Relaxed structures from a DFT study of the aqueous equilibrium [Cd(H2O)7]²⁺ + C2H7NO ⇌ [Cd(C2H7NO)(H2O)4]²⁺ + 3 H2O; ligand, in any protonation state: ethanolamine

They can include metastable forms and fragments. Learned potentials proposed many of the starting structures.

A dissolved species (2 C, 1 Cd, 17 H, 1 N and 6 O atoms, charge +2, singlet), relaxed in B3LYP-D4 in a continuum of water:
27
pbc="F F F"
Cd -0.128 -1.002 -0.39
N -0.228 0.154 1.593
C 0.621 1.35 1.81
C 0.163 2.576 1.044
O 0.343 2.415 -0.375
H 0.013 -0.549 2.297
H -1.208 0.392 1.773
H 0.612 1.625 2.878
H 1.656 1.097 1.54
H 0.758 3.436 1.389
H -0.901 2.784 1.255
O -1.423 0.658 -1.509
O -1.932 -2.424 0.193
O -0.208 -2.171 -2.424
O 1.765 0.201 -1.177
O 1.353 -2.721 0.292
H -0.411 -1.585 -3.172
H 1.462 1.123 -1.009
H -2.459 -2.685 -0.58
H 0.956 -3.299 0.964
H -0.938 1.447 -1.168
H 0.357 3.287 -0.797
H -2.32 0.725 -1.145
H -2.564 -2.004 0.799
H 2.159 -2.372 0.707
H 1.857 0.127 -2.14
H 0.642 -2.583 -2.649

A dissolved species (2 C, 1 Cd, 15 H, 1 N and 5 O atoms, charge +2, singlet), relaxed in B3LYP-D4 in a continuum of water:
24
pbc="F F F"
Cd -0.546 -0.39 -0.311
N 1.728 -0.601 -0.365
C 2.363 0.651 0.099
C 1.697 1.162 1.363
O 0.309 1.406 1.073
H 2.042 -0.831 -1.31
H 2.007 -1.386 0.231
H 2.261 1.399 -0.701
H 3.437 0.508 0.297
H 1.78 0.418 2.173
H 2.182 2.096 1.686
O -0.6 1.023 -2.219
O -0.838 -1.793 1.581
O -2.713 0.374 0.098
O -1.414 -2.155 -1.582
H -0.937 -1.291 2.406
H -2.994 0.205 1.012
H -0.459 1.955 -1.983
H -2.322 -1.98 -1.882
H -0.182 1.548 1.897
H -2.799 1.335 -0.02
H -1.458 1.007 -2.674
H -0.907 -2.314 -2.395
H -1.637 -2.343 1.524

A dissolved species (2 C, 1 Cd, 13 H, 1 N and 4 O atoms, charge +2, singlet), relaxed in B3LYP-D4 in a continuum of water:
21
pbc="F F F"
Cd -0.114 0.346 -0.707
N -0.404 -1.738 0.078
C -0.358 -1.737 1.559
C 0.809 -0.909 2.063
O 0.654 0.433 1.567
H 0.329 -2.344 -0.303
H -1.293 -2.12 -0.252
H -0.267 -2.761 1.953
H -1.303 -1.309 1.925
H 0.81 -0.903 3.164
H 1.766 -1.326 1.707
O -0.852 0.312 -2.909
O 1.852 1.249 -1.443
O -1.508 2.107 -0.268
H 2.273 1.837 -0.793
H -1.63 2.703 -1.025
H -1.282 1.145 -3.164
H 1.471 0.937 1.708
H -1.191 2.672 0.457
H -1.519 -0.377 -3.069
H 1.757 1.782 -2.25

A dissolved species (2 C, 1 Cd, 17 H, 1 N and 6 O atoms, charge +2, singlet), relaxed in B3LYP-D4 in a continuum of water:
27
pbc="F F F"
Cd -0.804 -0.312 -0.551
N -0.111 -0.271 1.64
C 0.847 0.754 2.117
C 2.268 0.542 1.632
O 2.385 0.765 0.214
H -0.983 -0.173 2.168
H 0.241 -1.204 1.872
H 0.886 0.744 3.219
H 0.484 1.744 1.806
H 2.604 -0.483 1.868
H 2.92 1.25 2.164
O -2.903 0.715 -0.159
O -1.799 -2.449 -0.297
O 1.265 -1.233 -1.283
O -1.484 -0.5 -2.795
O 0.166 1.802 -1.041
H 0.277 1.927 -1.996
H -3.609 0.339 -0.71
H -2.408 -2.487 0.459
H -1.943 0.296 -3.11
H 1.418 -2.118 -0.916
H 3.311 0.954 -0.005
H 1.073 1.661 -0.684
H 1.863 -0.629 -0.781
H -2.898 1.663 -0.371
H -2.34 -2.69 -1.067
H -0.726 -0.606 -3.394

A dissolved species (2 C, 1 Cd, 15 H, 1 N and 5 O atoms, charge +2, singlet), relaxed in B3LYP-D4 in a continuum of water:
24
pbc="F F F"
Cd 0.472 -0.451 -0.437
N -0.661 1.495 -0.827
C -1.786 1.62 0.124
C -1.339 1.298 1.537
O -0.848 -0.054 1.558
H -0.019 2.286 -0.728
H -1.002 1.52 -1.791
H -2.215 2.635 0.11
H -2.572 0.914 -0.187
H -2.191 1.398 2.228
H -0.54 1.987 1.857
O 2.405 0.607 0.456
O 1.193 -2.421 0.58
O -1.222 -1.791 -1.415
O 1.761 -0.893 -2.341
H -0.386 -0.225 2.393
H 2.22 1.523 0.722
H 2.718 0.17 1.265
H 0.976 -2.455 1.526
H 2.157 -2.533 0.537
H -1.341 -2.629 -0.937
H -2.088 -1.353 -1.37
H 2.715 -0.867 -2.16
H 1.596 -1.78 -2.702

A dissolved species (2 C, 1 Cd, 17 H, 1 N and 6 O atoms, charge +2, singlet), relaxed in B3LYP-D4 in a continuum of water:
27
pbc="F F F"
Cd -0.21 -0.841 0.42
N -0.968 1.276 -0.012
C -0.052 2.38 -0.377
C 0.523 2.26 -1.779
O 1.491 1.218 -1.943
H -1.706 1.2 -0.719
H -1.452 1.526 0.855
H 0.762 2.421 0.363
H -0.591 3.342 -0.329
H -0.278 2.047 -2.503
H 0.978 3.226 -2.051
O -2.293 -1.815 -0.213
O -0.923 -0.839 2.701
O 1.894 -0.17 1.294
O 0.356 -3.067 0.947
O 0.725 -1.318 -1.673
H 2.275 1.415 -1.407
H -3.059 -1.292 0.075
H -2.418 -2.689 0.192
H -0.872 0.045 3.099
H -1.856 -1.095 2.786
H 2.404 -0.928 1.625
H 2.453 0.227 0.608
H 1.095 -3.399 0.411
H 0.645 -3.17 1.868
H 1.029 -0.403 -1.915
H 0.047 -1.555 -2.325

A dissolved species (2 C, 1 Cd, 15 H, 1 N and 5 O atoms, charge +2, singlet), relaxed in B3LYP-D4 in a continuum of water:
24
pbc="F F F"
Cd -0.486 -0.459 -0.399
N -0.441 1.782 0.035
C 0.535 2.058 1.111
C 1.848 1.347 0.846
O 1.594 -0.068 0.786
H -0.192 2.295 -0.815
H -1.372 2.108 0.306
H 0.73 3.138 1.211
H 0.104 1.701 2.059
H 2.285 1.684 -0.109
H 2.559 1.566 1.658
O 0.164 -2.7 -0.412
O 0.51 -0.35 -2.543
O -2.493 -0.944 -1.498
O -1.661 -0.891 1.629
H -2.369 -1.484 -2.295
H 1.004 0.476 -2.676
H 0.707 -2.923 0.361
H -1.434 -1.755 2.01
H -1.412 -0.245 2.31
H 2.364 -0.526 0.415
H -0.595 -3.305 -0.371
H 1.163 -1.057 -2.675
H -3.111 -1.447 -0.943

A dissolved species (2 C, 1 Cd, 17 H, 1 N and 6 O atoms, charge +2, singlet), relaxed in B3LYP-D4 in a continuum of water:
27
pbc="F F F"
Cd -0.137 -0.996 -0.387
N -0.223 0.153 1.6
C 0.618 1.355 1.813
C 0.148 2.577 1.048
O 0.326 2.416 -0.371
H 0.031 -0.55 2.3
H -1.203 0.382 1.793
H 0.612 1.63 2.881
H 1.654 1.109 1.538
H 0.737 3.441 1.391
H -0.916 2.776 1.261
O -1.441 0.658 -1.499
O -1.939 -2.416 0.207
O -0.214 -2.168 -2.421
O 1.755 0.207 -1.178
O 1.332 -2.732 0.282
H -0.305 -1.577 -3.186
H 1.451 1.129 -1.013
H -2.407 -2.758 -0.572
H 1.028 -3.189 1.083
H -0.957 1.448 -1.159
H 0.337 3.289 -0.793
H -2.336 0.72 -1.13
H -2.621 -1.966 0.733
H 2.217 -2.398 0.504
H 1.85 0.129 -2.141
H 0.602 -2.67 -2.584

A dissolved species with 12 outer waters (2 C, 1 Cd, 39 H, 1 N and 17 O atoms, charge +2, singlet), relaxed in B3LYP-D4 in a continuum of water:
60
pbc="F F F"
Cd 0.052 -0.912 -0.22
N 2.261 -1.47 -0.464
C 3.119 -0.298 -0.202
C 2.697 0.415 1.071
O 1.331 0.829 0.937
H 2.427 -1.827 -1.407
H 2.479 -2.223 0.198
H 3.03 0.388 -1.056
H 4.179 -0.586 -0.109
H 2.792 -0.254 1.941
H 3.343 1.294 1.231
O 0.099 0.367 -2.22
O -0.141 -2.122 1.833
O -1.903 0.17 0.451
O -1.161 -2.604 -1.292
H -0.682 -1.566 2.441
H -1.971 0.043 1.428
H 0.34 1.284 -1.949
H -2.044 -2.216 -1.495
H 0.972 1.139 1.81
H -1.904 1.153 0.306
H -0.787 0.428 -2.67
H -0.737 -2.872 -2.154
H -0.674 -2.932 1.631
O -0.703 4.08 2.225
H -1.098 4.767 2.784
H 0.044 4.512 1.732
O -3.428 -1.087 -1.418
H -3.069 -0.609 -0.631
H -4.349 -1.31 -1.219
O -1.412 -4.306 0.842
H -1.404 -3.819 -0.016
H -2.348 -4.439 1.053
O 2.448 -3.033 2.231
H 2.386 -3.977 2.438
H 1.515 -2.723 2.188
O 1.85 -1.185 -3.625
H 1.262 -0.523 -3.185
H 2.055 -0.814 -4.496
O -1.618 -0.227 3.132
H -2.253 -0.262 3.863
H -0.996 0.52 3.324
O 0.708 2.742 -0.925
H -0.243 2.864 -0.702
H 1.017 2.103 -0.238
O 0.232 1.745 3.216
H 0.817 1.882 3.976
H -0.107 2.643 2.96
O 1.288 4.993 0.622
H 2.182 4.929 0.994
H 1.216 4.237 -0.008
O -2.331 0.476 -3.378
H -2.35 0.03 -4.239
H -2.85 -0.104 -2.772
O 0.154 -3.314 -3.511
H 0.785 -2.562 -3.652
H -0.388 -3.348 -4.313
O -1.868 2.848 0.086
H -1.614 3.35 0.9
H -2.648 3.292 -0.279

A dissolved species with 12 outer waters (2 C, 1 Cd, 41 H, 1 N and 18 O atoms, charge +2, singlet), relaxed in B3LYP-D4 in a continuum of water:
63
pbc="F F F"
Cd 0.499 -0.464 0.057
N 1.123 0.068 2.202
C 2.162 1.06 2.557
C 1.81 2.488 2.175
O 2.098 2.753 0.802
H 1.382 -0.836 2.604
H 0.24 0.325 2.656
H 2.327 1.04 3.647
H 3.109 0.771 2.076
H 2.406 3.169 2.807
H 0.744 2.684 2.387
O -1.132 1.319 0.154
O -1.001 -2.068 0.939
O -0.519 -0.794 -2.056
O 2.039 0.915 -1.076
O 2.014 -2.249 -0.333
H -0.211 -0.051 -2.624
H 2.09 1.671 -0.426
H -1.169 -2.825 0.316
H 2.202 -2.766 0.498
H -1.375 1.388 1.11
H 1.676 3.605 0.525
H -1.92 0.908 -0.281
H -1.888 -1.675 1.13
H 2.873 -1.84 -0.609
H 1.577 1.243 -1.882
H -0.151 -1.631 -2.425
O 0.908 4.99 -0.171
H 0.205 4.528 -0.689
H 0.432 5.528 0.48
O -1.378 -4.143 -0.751
H -2.241 -4.105 -1.191
H -0.719 -3.932 -1.455
O 0.605 -3.246 -2.41
H 1.256 -3.011 -1.7
H 1.1 -3.693 -3.112
O 2.496 -3.542 1.975
H 2.592 -4.502 1.884
H 1.663 -3.41 2.498
O -0.852 3.4 -1.55
H -1.001 2.706 -0.857
H -1.731 3.741 -1.774
O 4.163 -0.776 -1.116
H 4.497 -0.95 -2.009
H 3.499 -0.052 -1.218
O -3.412 -0.85 1.353
H -4.203 -1.372 1.552
H -3.498 -0.554 0.415
O -3.06 -0.042 -1.23
H -2.284 -0.463 -1.662
H -3.42 0.607 -1.88
O 0.163 -2.954 3.241
H -0.33 -3.708 3.595
H -0.338 -2.666 2.436
O -3.946 1.892 -2.975
H -4.843 1.76 -3.32
H -3.384 1.915 -3.766
O -1.88 0.978 2.755
H -2.38 1.65 3.242
H -2.551 0.338 2.425
O 0.376 1.565 -3.16
H -0.115 2.312 -2.736
H 0.608 1.854 -4.054
